Relaxed structures from a DFT study of interstitial H at the coincidence interface of NiAl(110) with Ta-terminated WC-type TaN(0001)

They can include metastable forms and reference structures, such as a clean host or a free molecule. Learned potentials proposed many of the starting structures, and made any amorphous part.

A slab (Al78HN60Ni78Ta80), relaxed in r2SCAN with the first 66 atoms held:
297
Lattice="-8.5906 8.0993 0 -5.7271 -12.149 0 0 0 34.22" pbc="T T F"
N -5.776 -12.077 13.678
N -7.926 -10.06 13.691
N -5.057 -9.253 13.666
N -7.192 -7.238 13.715
N -4.347 -6.405 13.658
N -9.377 -5.212 13.719
N -6.496 -4.389 13.7
N -3.619 -3.574 13.664
N -11.529 -3.186 13.681
N -8.662 -2.391 13.712
N -5.774 -1.571 13.706
N -2.891 -0.736 13.701
N -10.801 -0.348 13.687
N -7.946 0.446 13.712
N -5.075 1.257 13.721
N -10.095 2.502 13.665
N -7.24 3.281 13.685
N -4.354 4.089 13.689
N -9.35 5.323 13.689
N -6.504 6.116 13.692
Ta -6.258 -10.439 15.127
Ta -10.57 -6.49 15.116
Ta -4.807 -4.744 15.087
Ta -12.706 -4.4 15.136
Ta -1.972 -3.976 15.134
Ta -4.045 -1.955 15.143
Ta -12.017 -1.556 15.139
Ta -1.183 -1.141 15.142
Ta -11.3 1.288 15.13
Ta -8.502 2.066 15.136
Ta -8.389 -8.433 15.154
Ta -5.473 -7.631 15.151
Ta -7.681 -5.612 15.211
Ta -9.924 -3.611 15.167
Ta -6.971 -2.798 15.161
Ta -9.159 -0.771 15.153
Ta -6.274 0.002 15.209
Ta -3.388 0.92 15.209
Ta -5.632 2.887 15.154
Ta -7.689 4.861 15.161
Ni -6.776 -7.657 17.292
Ni -6.16 -3.87 17.343
Ni -3.618 -3.742 17.341
Ni -8.66 -3.427 17.311
Ni -9.226 4.608 17.335
Al -5 -9.488 17.447
Ni -9.249 -7.402 17.401
Al -4.876 -5.99 17.439
Ni -12.14 -3.371 17.392
Ni -11.786 0.283 17.415
Ni -0.622 0.339 17.368
Ni -8.971 0.642 17.386
Ni -6.026 4.74 17.429
Al -7.783 -9.829 17.483
Al -10.506 -5.218 17.467
Al -10.401 -1.681 17.462
Al -2.237 -1.731 17.526
Al -7.613 -1.33 17.498
Al -10.517 2.52 17.458
Al -7.501 2.811 17.491
Al -7.726 6.531 17.461
Al -5.051 -1.598 17.575
Ni -3.52 0.257 17.595
Ni -6.215 0.777 17.558
Al -4.656 2.576 17.6
Al -7.745 -5.571 17.841
Ta -6.258 -10.475 6.503
Ta -8.406 -8.45 6.508
Ta -5.543 -7.64 6.502
Ta -10.552 -6.427 6.508
Ta -7.69 -5.615 6.509
Ta -4.827 -4.804 6.502
Ta -12.7 -4.401 6.503
Ta -1.962 -3.995 6.5
Ta -9.836 -3.592 6.508
Ta -6.974 -2.78 6.509
Ta -4.111 -1.969 6.506
Ta -11.984 -1.567 6.502
Ta -1.247 -1.16 6.503
Ta -9.12 -0.757 6.507
Ta -6.257 0.053 6.511
Ta -3.395 0.864 6.509
Ta -11.268 1.269 6.5
Ta -8.403 2.077 6.505
Ta -5.541 2.887 6.509
Ta -7.688 4.913 6.504
N -5.781 -12.094 7.971
N -7.931 -10.069 7.976
N -5.066 -9.259 7.97
N -7.215 -7.234 7.976
N -4.35 -6.424 7.968
N -12.223 -6.021 7.973
N -9.361 -5.211 7.978
N -6.5 -4.399 7.976
N -3.634 -3.587 7.97
N -11.507 -3.186 7.973
N -8.645 -2.376 7.978
N -5.783 -1.565 7.979
N -2.918 -0.753 7.976
N -10.791 -0.351 7.971
N -7.928 0.458 7.977
N -5.066 1.268 7.98
N -10.076 2.485 7.969
N -7.212 3.293 7.975
N -4.35 4.103 7.978
N -9.36 5.32 7.97
Ta -6.262 -10.47 9.376
Ta -8.41 -8.447 9.384
Ta -5.546 -7.635 9.376
Ta -10.557 -6.425 9.383
Ta -7.695 -5.612 9.387
Ta -4.831 -4.8 9.374
Ta -12.704 -4.398 9.377
Ta -1.965 -3.99 9.373
Ta -9.841 -3.589 9.385
Ta -6.978 -2.778 9.386
Ta -4.114 -1.965 9.381
Ta -11.988 -1.563 9.376
Ta -1.249 -1.156 9.378
Ta -9.125 -0.754 9.383
Ta -6.262 0.056 9.39
Ta -3.398 0.868 9.387
Ta -11.272 1.273 9.372
Ta -8.409 2.08 9.379
Ta -5.546 2.889 9.386
Ta -7.693 4.916 9.378
N -5.781 -12.09 10.821
N -7.933 -10.067 10.83
N -5.067 -9.255 10.82
N -7.216 -7.229 10.834
N -4.351 -6.42 10.815
N -9.36 -5.211 10.836
N -6.505 -4.399 10.831
N -3.634 -3.581 10.819
N -11.509 -3.185 10.826
N -8.648 -2.376 10.834
N -5.784 -1.563 10.836
N -2.918 -0.748 10.831
N -10.793 -0.349 10.823
N -7.93 0.457 10.834
N -5.067 1.267 10.839
N -10.078 2.487 10.818
N -7.216 3.291 10.829
N -4.353 4.099 10.832
N -9.36 5.325 10.822
N -6.499 6.127 10.825
Ta -4.83 -4.795 12.249
Ta -6.259 -10.466 12.259
Ta -8.408 -8.447 12.274
Ta -5.544 -7.629 12.261
Ta -10.557 -6.43 12.268
Ta -7.694 -5.613 12.293
Ta -12.704 -4.401 12.261
Ta -1.963 -3.984 12.253
Ta -9.843 -3.593 12.277
Ta -6.981 -2.778 12.279
Ta -4.11 -1.957 12.27
Ta -11.988 -1.561 12.26
Ta -1.246 -1.15 12.267
Ta -9.127 -0.759 12.274
Ta -6.261 0.051 12.289
Ta -3.397 0.869 12.286
Ta -11.273 1.277 12.255
Ta -8.413 2.075 12.267
Ta -5.548 2.88 12.278
Ta -7.694 4.914 12.266
Ni -3.434 -5.673 19.427
Al -13.469 -3.56 19.446
Ni -11.995 -1.54 19.424
Ni -6.354 -9.678 19.49
Al -4.87 -7.684 19.483
Al -10.544 -7.569 19.54
Ni -11.954 -5.514 19.453
Al -4.857 -3.615 19.499
Al -2.027 -3.607 19.461
Al -10.518 -3.493 19.488
Ni -9.029 -1.502 19.509
Al -2.008 0.425 19.516
Al -10.501 0.479 19.459
Al -7.67 0.56 19.531
Ni -9.089 2.551 19.454
Al -7.677 4.609 19.463
Ni -9.185 6.547 19.461
Al -7.748 -7.636 19.558
Ni -6.207 -5.632 19.613
Al -7.642 -3.536 19.555
Ni -3.509 -1.572 19.588
Ni -6.282 -1.501 19.619
Al -4.86 0.505 19.599
Ni -3.384 2.484 19.604
Ni -6.215 2.577 19.573
Ni -9.197 -5.557 19.653
Al -4.84 -9.637 21.499
Ni -6.261 -7.598 21.542
Ni -9.134 -3.581 21.548
Ni -12.019 -3.546 21.473
Ni -3.411 -3.533 21.52
Al -10.56 -1.544 21.504
Al -1.973 -1.541 21.541
Ni -11.974 0.465 21.481
Ni -9.134 0.488 21.535
Ni -0.545 0.486 21.517
Al -10.566 2.514 21.489
Al -7.717 2.529 21.539
Ni -9.143 4.543 21.468
Ni -6.281 4.523 21.531
Al -7.71 6.567 21.497
Al -7.691 -9.632 21.578
Ni -9.144 -7.588 21.59
Al -10.612 -5.574 21.582
Al -7.69 -5.586 21.585
Al -4.794 -5.598 21.558
Ni -6.247 -3.577 21.578
Al -7.71 -1.538 21.588
Al -4.854 -1.529 21.608
Ni -6.286 0.511 21.603
Ni -3.403 0.484 21.591
Al -4.831 2.52 21.598
Al -4.813 -7.604 23.549
Al -13.424 -3.56 23.539
Al -10.588 -3.57 23.548
Al -1.963 -3.555 23.537
Al -10.575 0.485 23.543
Al -7.726 4.534 23.546
Ni -6.24 -9.625 23.57
Al -7.685 -7.606 23.58
Ni -12.031 -5.599 23.576
Ni -9.144 -5.593 23.6
Ni -6.244 -5.574 23.599
Ni -3.389 -5.573 23.557
Al -7.709 -3.566 23.578
Al -4.815 -3.554 23.583
Ni -9.163 -1.551 23.576
Ni -11.997 -1.539 23.552
Ni -6.279 -1.544 23.607
Ni -3.383 -1.518 23.597
Al -7.728 0.479 23.585
Al -4.84 0.494 23.6
Al -1.956 0.503 23.573
Ni -9.147 2.504 23.553
Ni -6.301 2.501 23.594
Ni -3.4 2.526 23.602
Al -4.862 4.533 23.582
Ni -9.125 6.574 23.566
Al -7.684 -9.626 25.599
Al -4.828 -9.628 25.587
Ni -9.137 -7.611 25.575
Ni -6.241 -7.599 25.57
Al -10.587 -5.598 25.596
Al -7.697 -5.588 25.609
Al -4.81 -5.577 25.613
Ni -12.01 -3.564 25.568
Ni -9.154 -3.576 25.57
Ni -6.263 -3.565 25.577
Ni -3.376 -3.552 25.584
Al -10.577 -1.553 25.589
Al -7.717 -1.545 25.602
Al -4.838 -1.532 25.61
Al -1.96 -1.52 25.597
Ni -11.982 0.496 25.584
Ni -9.162 0.49 25.592
Ni -6.293 0.487 25.585
Ni -3.392 0.492 25.586
Ni -0.523 0.492 25.578
Al -10.566 2.516 25.552
Al -7.73 2.507 25.616
Al -4.848 2.51 25.611
Ni -9.149 4.532 25.577
Ni -6.298 4.52 25.574
Al -7.707 6.555 25.595
Ni -6.253 -9.633 27.511
Ni -12.008 -5.595 27.515
Ni -9.154 -5.597 27.505
Ni -6.255 -5.584 27.512
Ni -3.326 -5.592 27.547
Ni -12.01 -1.555 27.512
Ni -9.136 -1.562 27.512
Ni -6.283 -1.54 27.513
Ni -3.405 -1.519 27.514
Ni -6.288 2.509 27.519
Ni -3.391 2.517 27.507
Ni -9.119 6.576 27.519
Ni -9.217 2.5 27.55
Al -7.691 -7.608 27.684
Al -4.83 -7.607 27.693
Al -13.425 -3.564 27.703
Al -10.573 -3.575 27.694
Al -7.704 -3.576 27.689
Al -4.834 -3.556 27.68
Al -1.971 -3.491 27.674
Al -10.572 0.413 27.677
Al -7.715 0.481 27.695
Al -4.845 0.495 27.692
Al -1.966 0.499 27.697
Al -7.711 4.532 27.688
Al -4.847 4.528 27.688
H -10.567 2.8 28.5
